Relaxed structures: Fm-3m Cu(110) on Imma Zn2SnO4(100) [spinel (110)]

6 cells of Cu(110) on 1 of Zn2SnO4(100), with [1-1-1] along [010]; the film is strained by +0.9% and −1.0% in the plane and +0.4% along its normal. The learned potential PET-MAD placed the film on the substrate, for up to three pairs of terminations. DFT then relaxed up to 6 Å on each side of the interface, with the rest of the substrate held and the rest of the film rigid, and the same atoms of each slab alone.

The interface (Cu60O64Sn16Zn32), relaxed in r2SCAN+rVV10:
172
Lattice="6.236 0 0 0 8.6596 0 0 0 50.4" pbc="T T F"
O 4.678 8.449 7.178
O 1.559 8.485 7.221
Zn 4.679 6.546 7.383
Sn 0.044 0.073 8.457
Sn 3.076 0.074 8.455
O 3.232 6.504 8.601
O 6.124 6.5 8.602
O 0.079 2.069 8.688
O 3.04 2.07 8.688
Zn 4.679 2.835 9.048
Zn 1.561 5.753 8.97
O 4.678 8.624 9.932
Zn 1.561 2.143 10.042
O 1.56 8.603 9.976
Zn 4.676 6.604 10.205
O 1.56 4.321 10.26
O 4.676 4.372 10.26
Zn 4.676 1.171 11.572
O 0.1 2.283 11.634
O 3.015 2.283 11.635
O 3.209 6.367 11.636
O 6.143 6.367 11.635
Zn 1.559 7.493 11.607
Sn 3.12 4.318 11.653
Sn 6.234 4.318 11.652
O 1.559 4.324 13.035
O 4.677 4.335 13.035
Zn 1.559 2.165 13.132
Zn 4.677 6.495 13.132
O 1.559 0.006 13.229
O 4.677 8.654 13.229
Sn 0 0 14.628
Sn 3.118 0 14.628
O 0.106 2.038 14.628
O 3.013 2.038 14.628
Zn 4.677 3.108 14.628
Zn 1.559 5.552 14.628
O 3.224 6.622 14.628
O 6.13 6.622 14.628
O 1.559 0.006 16.027
O 4.677 8.654 16.027
Zn 1.559 2.165 16.124
Zn 4.677 6.495 16.124
O 1.559 4.324 16.221
O 4.677 4.335 16.221
Zn 4.677 1.222 17.62
O 0.106 2.292 17.62
O 3.013 2.292 17.62
Sn 0 4.33 17.62
Sn 3.118 4.33 17.62
O 3.224 6.368 17.62
O 6.13 6.368 17.62
Zn 1.559 7.438 17.62
O 1.559 4.324 19.019
O 4.677 4.335 19.019
Zn 1.559 2.165 19.116
Zn 4.677 6.495 19.116
O 1.559 0.006 19.213
O 4.677 8.654 19.213
Sn 0 0 20.612
Sn 3.118 0 20.612
O 0.106 2.038 20.612
O 3.013 2.038 20.612
Zn 4.677 3.108 20.612
Zn 1.559 5.552 20.612
O 3.224 6.622 20.612
O 6.13 6.622 20.612
O 1.559 0.006 22.011
O 4.677 8.654 22.011
Zn 1.559 2.165 22.108
Zn 4.677 6.495 22.108
O 1.559 4.324 22.205
O 4.677 4.335 22.205
Zn 4.677 1.222 23.604
O 0.106 2.292 23.604
O 3.013 2.292 23.604
Sn 0 4.33 23.604
Sn 3.118 4.33 23.604
O 3.224 6.368 23.604
O 6.13 6.368 23.604
Zn 1.559 7.438 23.604
O 1.559 4.324 25.003
O 4.677 4.335 25.003
Zn 1.559 2.165 25.101
Zn 4.677 6.495 25.101
O 1.559 0.006 25.197
O 4.677 8.654 25.197
Zn 4.68 3.096 26.546
Zn 1.559 5.615 26.544
Sn 3.118 0.002 26.6
O 0.089 2.02 26.559
O 3.021 2.035 26.552
O 3.24 6.643 26.617
O 6.104 6.631 26.646
Sn 0.002 8.646 26.601
O 1.56 0.016 28.004
O 4.678 0.027 28.024
Zn 1.525 2.21 27.977
O 1.532 4.331 28.057
O 4.711 4.389 28.074
Zn 4.668 6.64 28.275
O 3.003 2.261 29.424
Sn 3.145 4.317 29.405
O 0.082 2.293 29.516
Sn 6.224 4.411 29.478
Zn 4.666 1.248 29.626
O 3.207 6.327 29.628
O 6.168 6.446 29.733
Zn 1.632 7.465 29.668
O 1.583 4.185 30.677
Zn 1.555 1.855 30.806
O 4.676 4.201 30.844
Cu 5.885 7.04 31.77
Cu 3.753 5.639 32.02
Cu 3.653 1.193 32.092
Cu 5.55 2.752 32.088
Cu 1.681 8.438 32.073
Cu 1.544 4.178 32.498
Cu 5.785 0.532 33.133
Cu 3.768 7.714 33.24
Cu 1.587 1.942 33.339
Cu 1.62 6.391 33.337
Cu 3.644 3.422 33.449
Cu 5.704 4.972 33.406
Cu 5.788 7.111 34.512
Cu 3.732 1.244 34.574
Cu 5.789 2.725 34.557
Cu 3.638 5.627 34.573
Cu 1.648 8.496 34.606
Cu 1.581 4.186 34.764
Cu 5.806 0.571 35.807
Cu 3.709 7.779 35.831
Cu 1.647 1.992 35.864
Cu 3.707 3.441 35.893
Cu 5.734 4.927 35.873
Cu 1.591 6.365 35.889
Cu 3.723 1.276 37.104
Cu 5.794 2.732 37.087
Cu 3.683 5.63 37.1
Cu 5.767 7.085 37.091
Cu 1.629 8.512 37.121
Cu 1.613 4.178 37.159
Cu 5.781 0.572 38.371
Cu 1.623 2.015 38.371
Cu 3.702 3.459 38.371
Cu 5.781 4.902 38.371
Cu 1.623 6.345 38.371
Cu 3.702 7.788 38.371
Cu 3.703 1.294 39.61
Cu 5.781 2.738 39.61
Cu 1.624 4.181 39.61
Cu 3.703 5.624 39.61
Cu 5.781 7.067 39.61
Cu 1.624 8.511 39.61
Cu 5.785 0.575 40.849
Cu 1.627 2.018 40.849
Cu 3.706 3.462 40.849
Cu 5.785 4.905 40.849
Cu 1.627 6.348 40.849
Cu 3.706 7.791 40.849
Cu 3.704 1.295 42.146
Cu 5.783 2.739 42.146
Cu 1.626 4.182 42.146
Cu 3.704 5.625 42.146
Cu 5.783 7.068 42.146
Cu 1.626 8.512 42.146
Cu 5.782 0.573 43.285
Cu 1.624 2.017 43.285
Cu 3.703 3.46 43.285
Cu 5.782 4.903 43.285
Cu 1.624 6.346 43.285
Cu 3.703 7.79 43.285

The strained slab of Fm-3m Cu(110) alone (Cu60), relaxed in r2SCAN+rVV10:
60
Lattice="6.236 0 0 0 8.6596 0 0 0 25.6" pbc="T T F"
Cu 3.69 1.316 7.225
Cu 5.768 2.76 7.225
Cu 1.608 4.205 7.226
Cu 3.685 5.649 7.226
Cu 5.765 7.092 7.226
Cu 1.61 8.533 7.226
Cu 5.768 0.596 8.362
Cu 1.611 2.039 8.36
Cu 3.688 3.483 8.359
Cu 5.765 4.926 8.36
Cu 1.607 6.37 8.362
Cu 3.688 7.813 8.363
Cu 3.688 1.318 9.673
Cu 5.767 2.762 9.673
Cu 1.61 4.204 9.673
Cu 3.688 5.647 9.673
Cu 5.766 7.091 9.674
Cu 1.609 8.535 9.674
Cu 5.766 0.596 10.914
Cu 1.609 2.039 10.914
Cu 3.688 3.482 10.914
Cu 5.767 4.926 10.914
Cu 1.609 6.369 10.914
Cu 3.687 7.812 10.914
Cu 3.688 1.317 12.17
Cu 5.766 2.761 12.169
Cu 1.609 4.204 12.169
Cu 3.688 5.647 12.169
Cu 5.766 7.09 12.169
Cu 1.609 8.534 12.17
Cu 5.766 0.595 13.425
Cu 1.609 2.039 13.425
Cu 3.688 3.482 13.425
Cu 5.766 4.925 13.425
Cu 1.609 6.368 13.425
Cu 3.688 7.812 13.425
Cu 3.688 1.318 14.664
Cu 5.767 2.761 14.664
Cu 1.61 4.204 14.664
Cu 3.688 5.647 14.664
Cu 5.767 7.091 14.664
Cu 1.61 8.534 14.664
Cu 5.77 0.598 15.903
Cu 1.613 2.042 15.903
Cu 3.692 3.485 15.903
Cu 5.77 4.928 15.903
Cu 1.613 6.371 15.903
Cu 3.692 7.815 15.903
Cu 3.69 1.319 17.2
Cu 5.769 2.762 17.2
Cu 1.611 4.205 17.2
Cu 3.69 5.648 17.2
Cu 5.769 7.092 17.2
Cu 1.611 8.535 17.2
Cu 5.767 0.597 18.339
Cu 1.61 2.04 18.339
Cu 3.688 3.483 18.339
Cu 5.767 4.926 18.339
Cu 1.61 6.37 18.339
Cu 3.688 7.813 18.339

The interface (Cu60O64Sn16Zn32), relaxed in r2SCAN+rVV10:
172
Lattice="6.236 0 0 0 8.6596 0 0 0 50.4" pbc="T T F"
O 6.038 6.796 6.787
O 0.669 1.798 6.981
Sn 0.138 8.655 7.42
Zn 0.736 5.498 7.576
O 4.754 8.602 8.579
Zn 1.648 1.905 8.663
O 1.516 4.312 8.704
O 1.656 8.512 8.683
O 4.718 4.628 8.772
Zn 4.628 6.718 8.872
O 3.034 2.311 10.015
Zn 4.685 1.179 10.081
O 0.119 2.265 10.135
Sn 3.134 4.346 10.067
Sn 6.201 4.283 10.186
O 6.176 6.345 10.217
O 3.19 6.373 10.217
Zn 1.556 7.447 10.245
O 1.583 4.298 11.517
Zn 1.571 2.182 11.648
O 4.642 4.304 11.559
Zn 4.68 6.451 11.695
O 1.563 0.047 11.782
O 4.673 8.648 11.751
Sn 0 0 13.149
Sn 3.118 0 13.149
O 0.106 2.038 13.149
O 3.013 2.038 13.149
Zn 4.677 3.108 13.149
Zn 1.559 5.552 13.149
O 3.224 6.622 13.149
O 6.13 6.622 13.149
O 1.559 0.006 14.548
O 4.677 8.654 14.548
Zn 1.559 2.165 14.645
Zn 4.677 6.495 14.645
O 1.559 4.324 14.742
O 4.677 4.335 14.742
Zn 4.677 1.222 16.141
O 0.106 2.292 16.141
O 3.013 2.292 16.141
Sn 0 4.33 16.141
Sn 3.118 4.33 16.141
O 3.224 6.368 16.141
O 6.13 6.368 16.141
Zn 1.559 7.438 16.141
O 1.559 4.324 17.541
O 4.677 4.335 17.541
Zn 1.559 2.165 17.637
Zn 4.677 6.495 17.637
O 1.559 0.006 17.734
O 4.677 8.654 17.734
Sn 0 0 19.134
Sn 3.118 0 19.134
O 0.106 2.038 19.134
O 3.013 2.038 19.134
Zn 4.677 3.108 19.134
Zn 1.559 5.552 19.134
O 3.224 6.622 19.134
O 6.13 6.622 19.134
O 1.559 0.006 20.533
O 4.677 8.654 20.533
Zn 1.559 2.165 20.63
Zn 4.677 6.495 20.63
O 1.559 4.324 20.727
O 4.677 4.335 20.727
Zn 4.677 1.222 22.126
O 0.106 2.292 22.126
O 3.013 2.292 22.126
Sn 0 4.33 22.126
Sn 3.118 4.33 22.126
O 3.224 6.368 22.126
O 6.13 6.368 22.126
Zn 1.559 7.438 22.126
O 1.559 4.324 23.525
O 4.677 4.335 23.525
Zn 1.559 2.165 23.622
Zn 4.677 6.495 23.622
O 1.559 0.006 23.719
O 4.677 8.654 23.719
Sn 0 0 25.118
Sn 3.118 0 25.118
O 0.106 2.038 25.118
O 3.013 2.038 25.118
Zn 4.677 3.108 25.118
Zn 1.559 5.552 25.118
O 3.224 6.622 25.118
O 6.13 6.622 25.118
O 1.558 0.017 26.519
O 4.68 8.62 26.497
Zn 1.566 2.202 26.565
Zn 4.676 6.449 26.566
O 1.564 4.332 26.693
O 4.694 4.353 26.735
O 3.06 2.296 28.008
Zn 4.691 1.202 28.072
O 0.091 2.273 28.101
Sn 0.035 4.329 28.121
Sn 3.1 4.339 28.138
O 3.204 6.379 28.089
O 6.19 6.381 28.145
Zn 1.574 7.523 28.2
Zn 1.596 2.014 29.409
Zn 4.721 6.73 29.392
O 1.546 4.131 29.481
O 4.704 4.424 29.481
O 4.744 0.028 29.622
O 1.637 0.064 29.803
Sn 3.279 0.077 30.946
O 3.131 2.206 30.882
Zn 4.609 3.496 31.132
O 3.629 6.627 31.089
Cu 0.377 8.535 32.4
Cu 2.403 2.835 32.526
Cu 0.377 4.268 32.503
Cu 4.528 5.687 32.477
Cu 2.237 6.845 32.471
Cu 4.66 1.401 32.655
Cu 2.457 0.542 33.618
Cu 0.429 2.074 33.72
Cu 4.575 3.562 33.706
Cu 4.526 7.853 33.694
Cu 2.435 4.885 33.8
Cu 0.314 6.388 33.756
Cu 0.378 8.561 34.935
Cu 4.538 1.346 35.046
Cu 2.475 2.739 34.981
Cu 0.389 4.221 35.025
Cu 4.52 5.684 35.002
Cu 2.441 7.083 34.976
Cu 2.447 0.591 36.213
Cu 4.539 3.506 36.24
Cu 4.539 7.831 36.232
Cu 0.387 2.049 36.251
Cu 2.463 4.93 36.281
Cu 0.375 6.391 36.264
Cu 4.533 1.326 37.512
Cu 2.461 2.763 37.501
Cu 0.38 4.214 37.508
Cu 4.541 5.661 37.509
Cu 2.463 7.106 37.495
Cu 0.378 8.549 37.487
Cu 2.46 0.607 38.761
Cu 0.381 2.05 38.761
Cu 4.538 3.493 38.761
Cu 2.46 4.937 38.761
Cu 0.381 6.38 38.761
Cu 4.538 7.823 38.761
Cu 4.539 1.328 40
Cu 2.46 2.771 40
Cu 0.382 4.214 40
Cu 4.539 5.657 40
Cu 2.46 7.101 40
Cu 0.382 8.544 40
Cu 2.464 0.604 41.238
Cu 0.385 2.047 41.238
Cu 4.542 3.49 41.238
Cu 2.464 4.934 41.238
Cu 0.385 6.377 41.238
Cu 4.542 7.82 41.238
Cu 4.541 1.327 42.536
Cu 2.462 2.77 42.536
Cu 0.383 4.213 42.536
Cu 4.541 5.657 42.536
Cu 2.462 7.1 42.536
Cu 0.383 8.543 42.536
Cu 2.461 0.605 43.675
Cu 0.382 2.049 43.675
Cu 4.539 3.492 43.675
Cu 2.461 4.935 43.675
Cu 0.382 6.378 43.675
Cu 4.539 7.822 43.675
